Relaxed point defects in BaCd2As2 (P-3m1)

Each is one defect in a periodic cell, named by the atoms that it adds and removes. Nearby atoms may have rearranged, and its site needn't be the most stable one. Unless it was free, the lattice is the bulk crystal's, which may come from another functional.

La in place of one Ba atom (As38Ba18Cd38La, charge +1), relaxed in r2SCAN:
95
Lattice="11.366 -3.9373 -7.7375 -2.2732 11.8119 -7.7375 13.6392 0 7.7375" pbc="T T T"
Cd 11.379 6.555 -12.647
Cd 6.837 9.177 -10.653
Cd 11.368 1.289 -10.58
Cd 13.649 5.245 -10.616
Cd 9.102 5.272 -10.65
As 9.101 2.646 -9.835
As 13.643 2.621 -9.792
As 6.835 6.569 -9.827
As 11.373 6.571 -9.83
As 15.921 6.568 -9.784
Ba 9.081 0.028 -7.751
Ba 6.819 3.936 -7.753
Ba 11.371 3.945 -7.752
La 11.367 -3.934 -7.737
Ba 13.651 0.012 -7.741
Ba 15.908 3.936 -7.738
Ba 4.562 7.873 -7.74
Ba 9.102 7.876 -7.741
Ba 13.634 7.87 -7.736
Ba 18.156 7.878 -7.726
As 9.159 -2.664 -5.81
As 13.565 -2.672 -5.81
As 22.728 5.332 -5.804
As 6.816 1.303 -5.698
As 11.361 1.316 -5.699
As 15.901 1.303 -5.687
As 4.551 5.247 -5.694
As 9.091 5.246 -5.697
As 13.634 5.246 -5.688
As 18.174 5.245 -5.683
As 2.282 9.179 -5.696
As 6.839 9.195 -5.649
As 11.362 9.187 -5.648
As 15.89 9.198 -5.645
Cd 6.842 -1.324 -4.903
Cd 11.365 -1.303 -4.91
Cd 15.89 -1.328 -4.906
Cd 4.553 2.623 -4.871
Cd 9.092 2.623 -4.876
Cd 13.637 2.624 -4.87
Cd 18.18 2.618 -4.866
Cd 11.365 6.547 -4.863
Cd 2.281 6.556 -4.87
Cd 6.826 6.558 -4.868
Cd 15.907 6.559 -4.864
Cd 20.451 6.557 -4.905
Cd 4.552 10.498 -4.865
Cd 9.11 10.505 -4.824
Cd 13.621 -2.629 -2.916
Cd 18.179 -2.623 -2.875
Cd 6.824 1.316 -2.877
Cd 11.366 1.329 -2.878
Cd 15.905 1.317 -2.872
Cd 20.449 1.32 -2.869
Cd 4.551 5.257 -2.874
Cd 9.094 5.251 -2.87
Cd 13.639 5.252 -2.864
Cd 18.178 5.252 -2.869
Cd 2.28 1.318 -2.835
Cd 6.842 9.204 -2.834
Cd 11.366 9.178 -2.83
Cd 15.889 9.199 -2.838
As 6.841 -1.323 -2.095
As 11.369 -1.312 -2.092
As 15.891 -1.32 -2.091
As 4.557 2.63 -2.057
As 9.097 2.629 -2.052
As 6.83 6.573 -2.053
As 20.449 -1.304 -2.043
As 13.64 2.629 -2.043
As 18.18 2.629 -2.046
As 11.37 6.559 -2.041
As 15.915 6.572 -2.042
As 0.003 2.544 -1.936
As 9.167 10.548 -1.929
As 13.571 10.54 -1.93
Ba 4.573 -0.004 -0.014
Ba 9.097 0.005 -0.004
Ba 13.629 -0.001 0.001
Ba 18.168 0.002 0
Ba 6.823 3.939 -0.002
Ba 11.359 3.93 0.011
Ba 15.912 3.938 0.012
Ba 13.65 7.849 0.011
Ba 9.08 7.863 0.001
As 6.81 1.308 2.044
As 11.358 1.304 2.09
As 15.896 1.306 2.087
As 13.63 5.229 2.095
As 9.088 5.254 2.052
Cd 11.363 6.587 2.84
Cd 15.894 -1.302 2.913
Cd 9.082 2.63 2.876
Cd 13.629 2.603 2.91
Cd 11.352 1.32 4.907
